Relaxed structures: amorphous In53Si24Sn23 oxide

A learned potential made each cell by melting and quenching, and DFT then relaxed it at 0 K.

A cell of the glass, with its volume free (In20O64Si9Sn8), relaxed in r2SCAN+rVV10:
101
Lattice="11.0138 0 0 0 11.0138 0 0 0 11.0138" pbc="T T T"
Sn 0.906 3.829 0.192
In 9.147 5.512 0.19
O 1.591 7.941 0.223
O 9.895 10.61 0.478
O 7.142 4.827 0.621
O 4.32 5.581 0.672
O 0.831 1.778 0.79
Si 2.135 0.801 0.934
In 9.697 1.628 1.027
O 10.064 3.652 1.025
Sn 0.225 9.097 1.132
In 4.086 3.527 1.162
O 6.528 7.367 1.218
O 3.951 8.413 1.245
In 2.718 6.631 1.467
O 1.67 10.393 1.563
O 5.754 10.628 1.688
O 2.051 4.537 1.825
O 3.278 1.518 1.911
O 8.954 6.166 2.195
Sn 5.573 8.661 2.422
In 6.893 5.678 2.537
O 10.341 8.714 2.775
O 9.186 1.023 2.943
O 5.061 4.188 2.937
In 4.566 0.545 3.299
O 0.427 6.39 3.292
Si 9.883 6.097 3.514
O 3.056 6.867 3.513
O 7.224 9.125 3.464
In 9.047 10.072 3.517
O 6.113 1.814 3.676
In 1.243 4.479 3.76
O 4.387 9.557 3.777
O 7.402 4.216 4.007
O 5.884 6.916 3.97
O 0.887 2.411 4.099
Si 6.006 3.351 4.063
O 10.064 4.451 4.115
In 2.542 8.711 4.263
In 9.814 2.27 4.424
O 1.42 10.363 4.363
In 4.228 5.687 4.78
O 8.941 6.634 4.762
O 3.681 0.909 5.228
In 7.277 7.983 5.25
Sn 1.545 1.004 5.411
O 5.218 3.78 5.416
O 2.338 4.809 5.462
O 8.831 9.422 5.462
O 10.5 0.752 5.769
In 8.766 4.77 5.82
O 8.311 2.616 5.886
O 2.72 8.133 6.312
O 5.175 9.939 6.539
Si 4.144 0.167 6.637
O 4.914 6.216 6.654
O 0.361 9.177 6.841
Sn 9.763 10.319 6.908
O 1.657 2.143 7.025
O 10.486 4.225 7.079
O 2.6 10.65 7.098
Si 1.888 9.184 7.238
O 7.847 0.256 7.277
Si 8.048 1.877 7.332
Sn 1.711 4.107 7.283
O 7.576 5.564 7.26
In 5.538 4.307 7.399
O 7.364 8.121 7.42
O 4.657 1.183 7.748
In 3.51 6.86 7.945
O 3.554 3.855 8.025
O 6.86 2.692 8.052
O 9.724 7 8.083
O 9.421 2.046 8.208
O 1.688 5.932 8.185
Si 8.137 6.827 8.176
In 6.415 9.832 8.189
Si 10.082 3.503 8.516
O 2.096 8.633 8.777
O 9.992 10.298 8.848
In 3.55 2.048 9.205
O 0.524 3.384 9.214
In 0.388 7.172 9.305
O 5.71 4.799 9.385
O 8.974 4.238 9.45
O 4.641 7.648 9.5
O 7.69 6.785 9.749
O 5.152 10.377 9.748
In 7.05 3.358 10.097
O 7.663 9.941 10.098
Si 9.281 9.797 10.182
In 3.426 9.277 10.443
O 2.76 0.381 10.475
O 2.74 3.292 10.637
Sn 5.824 6.38 10.591
O 9.988 8.346 10.609
O 5.267 2.181 10.766
O 0.182 5.715 10.811
Sn 6.299 0.392 11.007
O 7.879 1.619 10.989

A cell of the glass, with its volume free (In20O66Si9Sn9), relaxed in r2SCAN+rVV10:
104
Lattice="10.968 0 0 0 10.968 0 0 0 10.968" pbc="T T T"
O 5.139 7.325 0.046
O 6.567 2.788 0.113
O 10.579 8.393 0.052
In 0.883 4.268 0.201
O 4.348 4.261 0.288
O 9.822 5.416 0.297
O 1.831 6.105 0.38
O 6.864 5.279 0.48
O 3.888 9.949 0.502
In 10.023 0.946 0.59
Si 5.811 4.021 0.895
Si 5.38 10.538 0.911
Sn 2.789 0.802 1.164
O 8.85 2.552 1.479
In 6.741 7.573 1.488
O 4.889 0.965 1.616
O 2.148 8.452 1.75
O 0.827 0.794 1.849
Si 1.941 6.794 1.808
O 6.249 9.619 1.932
O 9.43 10.424 2.042
O 2.608 2.616 2.101
O 0.256 3.953 2.153
In 10.462 8.656 2.195
In 9.817 5.525 2.433
O 8.662 7.377 2.375
O 5.769 3.798 2.505
O 0.492 6.801 2.626
O 3.2 6.168 2.667
O 3.13 10.72 3.004
O 5.702 6.723 3.121
Sn 0.794 2.263 3.224
Si 2.47 9.241 3.174
In 7.86 2.951 3.29
In 3.682 4.03 3.264
In 7.857 10.409 3.294
O 6.877 1.2 3.511
In 4.862 0.842 3.822
O 8.402 4.892 3.783
O 3.566 8.35 3.918
O 1.003 9.342 3.85
Si 4.286 6.888 3.99
O 9.913 2.534 4.218
O 1.536 3.585 4.548
O 7.163 8.854 4.45
O 4.082 2.497 4.649
In 7.222 6.506 4.574
O 3.931 5.468 4.803
O 1.246 0.962 4.947
O 9.724 9.386 5.097
Sn 10.626 3.851 5.549
O 5.117 7.39 5.524
O 8.046 10.903 5.635
Si 8.188 9.11 5.74
Sn 0.443 10.234 5.686
O 5.447 0.206 5.824
O 8.55 7.4 5.842
O 0.53 5.605 5.931
In 2.573 2.38 6.042
O 6.417 5.194 6.081
O 7.091 2.438 6.203
Si 6.909 0.838 6.365
O 3.072 9.286 6.447
O 9.172 4.631 6.633
O 0.716 8.372 6.664
In 5.139 9.201 6.688
Sn 4.596 5.788 6.764
In 10.118 6.815 6.91
O 0.676 3.035 7.102
O 7.215 8.985 7.136
O 3.438 4.122 7.249
O 2.767 6.677 7.259
Si 2.219 8.214 7.264
Sn 7.438 4.101 7.377
O 0.126 10.927 7.57
O 2.701 1.245 7.796
In 1.495 4.998 7.786
O 7.059 0.405 7.94
O 5.126 7.438 8.295
O 9.57 8.455 8.506
O 5.635 4.804 8.554
O 4.398 10.239 8.63
O 5.091 1.897 8.722
O 10.963 6.146 8.732
Si 3.862 0.776 8.829
In 0.704 1.728 8.768
O 8.024 2.959 8.887
O 8.122 5.757 8.919
O 2.096 8.555 8.892
In 7.871 9.628 9.054
In 3.993 3.605 9.347
In 0.26 9.547 9.257
O 1.924 3.749 9.462
Sn 6.926 1.44 9.637
Sn 6.338 6.413 9.638
In 3.921 8.554 9.883
O 8.681 0.376 10.019
Sn 9.58 6.967 9.984
O 0.725 0.258 10.308
O 3.237 1.324 10.262
O 10.541 2.762 10.309
O 7.681 7.901 10.415
O 6.223 10.712 10.51
In 8.641 3.775 10.719

A cell of the glass, with its volume free (In20O66Si9Sn9), relaxed in r2SCAN+rVV10:
104
Lattice="11.1331 0 0 0 11.1331 0 0 0 11.1331" pbc="T T T"
In 1.601 0.238 0.008
O 10.299 6.521 0.057
O 4.099 3.802 0.342
In 2.104 8.205 0.408
O 4.1 8.369 0.367
In 6.598 1.062 0.486
Sn 8.335 7.204 0.524
O 6.918 3.083 0.712
O 0.672 4.608 0.808
In 5.782 4.867 0.985
O 6.479 7.64 0.967
In 9.188 10.372 1.108
O 4.783 0.972 1.406
O 1.826 1.808 1.379
O 9.929 2.172 1.384
O 11.087 10.838 1.376
Si 4.985 7.705 1.493
O 7.837 5.507 1.584
O 2.447 10.11 1.595
Sn 8.565 3.624 1.7
In 3.652 2.628 1.943
O 4.474 6.227 1.979
In 10.621 6.199 2.133
O 9.35 8.074 2.132
O 7.548 11.096 2.12
Sn 0.478 3.069 2.198
O 1.237 7.381 2.164
In 4.291 10.522 2.552
O 10.131 4.364 2.902
O 4.884 8.56 2.903
O 5.112 3.857 2.971
In 1.155 0 3.08
O 2.208 3.914 3.137
O 7.55 2.75 3.337
Si 1.107 7.822 3.743
In 3.604 5.528 3.757
O 3.102 0.563 3.851
O 0.52 1.871 3.863
O 0.524 9.309 3.961
In 7.41 0.683 4.1
Si 6.158 3.254 4.112
O 10.918 6.839 4.194
In 9.351 8.647 4.229
O 2.452 7.309 4.44
O 5.795 10.493 4.365
O 5.536 1.887 4.744
O 7.549 7.876 4.766
Sn 5.725 8.471 4.801
O 8.981 10.642 4.929
In 2.103 2.751 5.048
O 6.536 4.417 5.135
O 4.823 6.679 5.258
O 3.591 4.27 5.441
In 4.211 0.207 5.67
O 9.445 3.887 5.692
In 10.801 5.361 5.739
O 7.823 1.8 6.02
O 4.257 9.207 5.957
O 10.265 8.655 6.178
O 2.531 1.233 6.407
Si 9.181 2.595 6.541
O 0.929 3.745 6.529
Sn 5.227 5.055 6.472
In 3.023 7.611 6.563
O 1.198 6.429 6.745
O 10.307 1.444 6.808
Sn 9.575 10.647 6.873
O 9.485 6.272 7.253
Si 9.803 7.836 7.519
O 5.137 0.445 7.632
O 5.46 3.39 7.632
Sn 6.704 1.842 7.735
O 6.624 5.896 7.654
O 3.711 5.829 7.752
Sn 1.846 4.951 7.9
O 2.268 8.922 7.919
O 8.6 8.899 7.898
O 7.841 0.106 8.01
O 0.148 10.533 7.997
In 1.472 1.504 8.091
O 8.559 2.983 8.098
O 10.928 7.991 8.662
Si 0.896 9.204 8.653
O 2.564 3.329 8.766
In 9.046 4.949 8.866
O 6.072 8.156 8.999
Si 6.408 6.584 9.095
O 0.128 4.894 9.172
Si 4.722 0.455 9.252
Sn 7.336 9.68 9.308
O 3.15 0.539 9.542
In 4.451 3.782 9.483
O 5.616 1.848 9.644
O 0.458 1.478 9.84
O 7.941 6.49 9.774
O 5.543 5.571 10.059
O 5.692 10.574 10.115
O 1.15 9.524 10.236
In 9.725 2.031 10.335
O 1.752 6.492 10.38
O 8.366 0.488 10.604
Si 0.457 5.579 10.645
O 9.177 3.957 10.683
O 8.508 9.015 10.789

A cell of the glass, with its volume free (In20O64Si9Sn8), relaxed in r2SCAN+rVV10:
101
Lattice="10.9801 0 0 0 10.9801 0 0 0 10.9801" pbc="T T T"
O 3.583 5.843 0.126
O 7.429 2.729 0.154
In 2.854 10.288 0.241
O 1.745 8.418 0.333
Si 5.269 8.46 0.343
Sn 5.506 1.899 0.402
O 3.635 1.258 0.656
O 5.224 3.777 1.027
O 1.112 0.095 1.104
O 2.549 3.885 1.133
O 6.62 8.769 1.221
Si 3.949 4.682 1.277
In 1.781 2.024 1.446
Sn 7.798 10.372 1.418
O 9.577 5.431 1.505
O 9.266 0.878 1.645
O 4.175 8.105 1.57
O 10.813 3.09 1.654
O 9.204 8.964 1.717
O 6.266 0.669 1.81
In 2.156 6.966 1.81
In 8.209 7.082 1.964
In 0.086 9.708 2.152
O 6.384 6.277 2.315
Si 10.702 4.604 2.371
O 0.99 5.504 2.719
O 3.971 5.477 2.729
O 1.179 8.291 3.168
In 4.901 9.145 3.244
In 9.763 1.974 3.342
O 3.33 10.463 3.271
O 1.714 1.781 3.518
Si 5.386 5.963 3.504
O 6.847 9.877 3.66
O 9.976 4.105 3.762
O 10.193 10.745 3.782
In 6.193 0.997 3.946
O 4.363 1.831 3.904
Si 3.051 0.904 4.037
O 7.866 2.125 4.147
O 8.609 7.081 4.148
O 4.992 7.359 4.37
O 5.899 4.914 4.606
In 1.124 8.228 5.208
In 9.766 5.522 5.28
In 7.616 8.595 5.262
Si 10.116 10.828 5.396
O 2.532 6.639 5.486
O 2.519 0.758 5.561
O 10.174 1.525 5.56
In 1.172 2.361 5.787
O 0.654 4.375 5.936
O 2.827 9.087 6.015
O 5.41 9.329 6.001
O 8.725 10.285 6.04
O 6.367 0.76 6.101
O 0.364 10.063 6.087
In 8.013 2.28 6.187
O 10.432 7.318 6.194
O 8.362 4.423 6.324
Sn 4.179 7.698 6.384
O 3.114 3.182 6.528
Sn 6.503 5.198 6.481
Sn 2.435 5.046 6.601
O 6.947 7.192 6.762
O 4.535 5.717 6.925
Si 5.684 10.593 7.039
O 6.126 3.261 7.079
In 2.197 10.548 7.264
O 4.288 0.364 7.584
O 1.092 1.496 7.719
Sn 4.462 2.415 7.849
Si 10.288 7.674 7.814
O 8.392 1.784 8.129
O 0.689 8.396 8.204
O 6.616 9.932 8.173
O 9.049 8.665 8.258
O 1.928 5.56 8.425
O 3.718 7.697 8.41
O 9.861 6.255 8.483
In 8.516 10.707 8.491
O 6.701 5.334 8.668
In 7.421 7.45 8.921
In 7.331 3.362 9.095
O 3.875 3.85 9.158
In 4.639 5.863 9.193
Si 0.888 1.105 9.266
O 1.923 10.806 9.35
O 5.687 1.915 9.381
In 1.888 7.422 9.506
O 10.342 0.665 9.631
O 9.485 3.675 9.875
In 1.985 4.24 10.058
O 5.74 7.357 10.222
O 1.227 2.335 10.264
Sn 9.807 5.58 10.411
O 8.006 0.07 10.519
O 4.719 9.783 10.614
O 0.771 5.86 10.74
O 8.402 6.92 10.729
Sn 9.201 1.834 10.862

A cell of the glass, with its volume free (In20O66Si9Sn9), relaxed in r2SCAN+rVV10:
104
Lattice="11.085 0 0 0 11.085 0 0 0 11.085" pbc="T T T"
O 3.513 2.489 0.071
O 4.374 5.144 0.153
O 8.081 6.812 0.201
In 5.237 1.356 0.439
O 4.862 7.62 0.417
Sn 6.188 6.012 0.653
O 8.713 2.444 0.891
O 7.036 4.257 0.915
O 10.422 8.235 0.906
O 6.888 9.429 0.982
O 2.381 9.617 0.988
O 9.099 11.003 1.093
In 9.839 6.19 1.259
O 0.587 0.496 1.431
Sn 3.395 3.964 1.472
In 2.977 7.499 1.492
Si 8.301 1.114 1.779
O 4.169 0.519 2.044
O 6.689 1.124 1.968
O 0.497 5.459 1.982
Si 3.21 10.335 2.204
In 0.482 9.428 2.272
O 1.849 3.182 2.396
O 4.834 3.309 2.649
O 3.333 5.713 2.562
O 6.081 6.582 2.567
In 6.161 8.802 2.826
O 4.101 9.023 2.771
O 10.518 3.215 2.944
Si 0.723 4.215 2.933
O 8.714 5.529 3.011
O 1.51 7.791 2.972
In 0.049 1.146 3.346
O 8.829 1.451 3.307
O 2.16 10.631 3.447
Sn 8.657 3.499 3.629
O 7.97 8.191 3.624
O 10.414 10.304 3.734
In 5.464 1.611 3.813
In 5.41 5.041 3.827
Si 8.243 6.658 4.192
O 6.795 3.351 4.311
O 5.684 10.467 4.309
In 2.236 6.468 4.363
O 0.983 4.729 4.464
O 3.632 1.405 4.995
O 7.052 5.924 5.029
O 0.885 1.906 5.083
O 3.842 5.27 5.125
O 9.546 7.023 5.069
In 9.244 9.39 5.148
In 3.471 10.19 5.069
O 9.323 3.856 5.462
O 3.227 8.237 5.585
Si 2.29 1.593 5.882
Si 6.212 10.612 5.917
O 6.319 1.144 6.033
In 0.233 3.744 6.169
O 7.504 9.717 6.151
O 1.347 6.795 6.284
In 7.573 4.353 6.514
O 10.694 8.928 6.5
O 2.129 0.112 6.619
O 4.865 10.184 6.766
O 2.265 2.901 6.914
In 3.763 4.549 6.998
In 10.372 6.92 6.974
Si 2.517 7.699 6.952
O 9.862 0.402 7.066
O 5.711 3.914 7.241
O 8.426 5.923 7.571
O 8.071 2.404 7.694
O 3.529 6.618 7.677
In 0.367 10.333 7.742
O 0.149 5.161 7.757
O 10.638 2.726 7.919
Si 9.441 1.607 8.034
In 6.064 2.01 8.011
O 1.982 8.823 8.044
O 4.101 1.528 8.371
In 3.6 10.479 8.503
O 9.838 7.717 8.926
O 3.123 4.451 8.977
O 4.391 8.551 9.129
Sn 8.003 6.866 9.218
O 1.758 0.612 9.309
Sn 2.635 2.535 9.328
Sn 10.642 4.203 9.394
O 7.482 8.851 9.475
O 9.526 1.201 9.629
O 6.086 6.216 9.608
Sn 3.961 6.49 9.644
O 8.69 4.127 9.906
O 10.886 9.946 9.923
In 0.472 7.817 10.1
O 5.032 10.928 10.14
O 6.619 2.342 10.196
O 0.798 2.865 10.325
O 10.789 5.796 10.523
Sn 5.734 9.125 10.456
Sn 0.143 0.793 10.629
O 2.283 7.032 10.62
Si 7.758 3.276 10.924
In 8.87 9.354 11.014

A cell of the glass, with its volume free (In20O66Si9Sn9), relaxed in r2SCAN+rVV10:
104
Lattice="11.0241 0 0 0 11.0241 0 0 0 11.0241" pbc="T T T"
O 6.735 4.89 0.181
Sn 8.087 9.676 0.177
O 1.533 3.22 0.301
O 3.516 8.434 0.377
O 9.193 7.887 0.651
In 3.886 3.789 0.786
O 6.478 1.313 0.897
O 0.844 8.726 1.004
O 4.034 0.128 1.204
O 1.313 0.542 1.319
O 9.212 4.649 1.315
Sn 2.011 7.021 1.343
Si 1.271 2.12 1.497
O 6.747 8.783 1.625
O 3.266 5.446 1.772
O 9.226 10.249 1.827
O 10.877 2.52 2.137
In 4.591 9.221 2.053
O 5.525 3.471 2.172
In 7.324 4.714 2.225
Si 6.345 2.024 2.331
Sn 10.178 8.389 2.299
O 2.634 2.565 2.371
O 0.229 6.606 2.377
In 9.449 1.079 2.706
O 7.848 2.43 2.779
O 6.248 6.445 2.901
In 10.517 4.622 2.956
O 3.045 7.711 2.974
Si 6.922 7.967 3.02
Sn 3.609 0.98 3.079
O 5.529 1.177 3.46
O 3.279 10.151 3.49
In 4.168 6.029 3.557
O 8.443 7.991 3.613
O 8.588 5.073 3.814
O 5.782 8.776 3.866
O 10.892 9.116 3.998
O 1.349 4.977 4.102
In 1.878 8.917 4.318
O 10.505 3.171 4.586
O 9.539 0.47 4.68
O 2.784 1.416 4.934
O 4.041 4.585 4.999
In 1.438 3.032 5.371
Si 0.964 5.903 5.402
Sn 8.39 5.878 5.536
In 9.242 9.472 5.456
O 10.42 6.305 5.607
O 4.617 7.026 5.611
O 1.799 7.282 5.641
Sn 9.495 2.066 5.917
O 7.579 2.372 5.935
O 7.338 10.158 5.948
In 5.734 8.807 5.963
O 6.412 5.217 6.071
O 2.205 10.046 6.126
O 4.647 10.789 6.13
Si 3.136 0.361 6.23
Si 4.77 5.484 6.155
O 8.038 7.606 6.395
In 6.381 0.825 6.615
O 1.258 4.773 6.598
O 0.25 1.894 6.788
O 8.944 4.421 6.863
O 10.652 9.558 6.975
O 5.344 2.627 7.136
O 2.771 1.266 7.49
In 7.022 3.752 7.532
In 1.47 8.588 7.466
O 4.007 5.134 7.576
In 10.575 5.198 7.839
O 9.023 1.006 7.901
O 5.89 8.597 8.006
In 10.996 0.233 8.181
In 3.755 2.893 8.283
O 0.812 6.782 8.291
In 7.65 7.554 8.507
O 3.234 7.81 8.558
O 6.669 5.488 8.722
O 6.547 0.859 8.859
O 2.076 3.911 8.967
Sn 2.634 5.943 8.983
Si 8.1 1.298 9.236
O 9.295 6.269 9.23
O 7.949 2.94 9.343
O 0.852 9.57 9.35
O 8.828 9.014 9.409
O 10.61 3.855 9.492
O 0.864 1.451 9.613
Sn 4.712 8.721 9.625
O 3.761 10.543 9.588
Si 0.939 3.034 9.791
In 10.642 7.843 10.047
Si 5.863 5.711 10.122
O 4.279 5.254 10.183
O 4.252 2.418 10.289
O 5.99 7.302 10.337
In 8.773 4.561 10.389
O 8.694 0.53 10.517
Sn 5.21 0.667 10.528
O 1.45 6.296 10.624
O 6.143 9.912 10.565
In 2.082 10.237 10.957
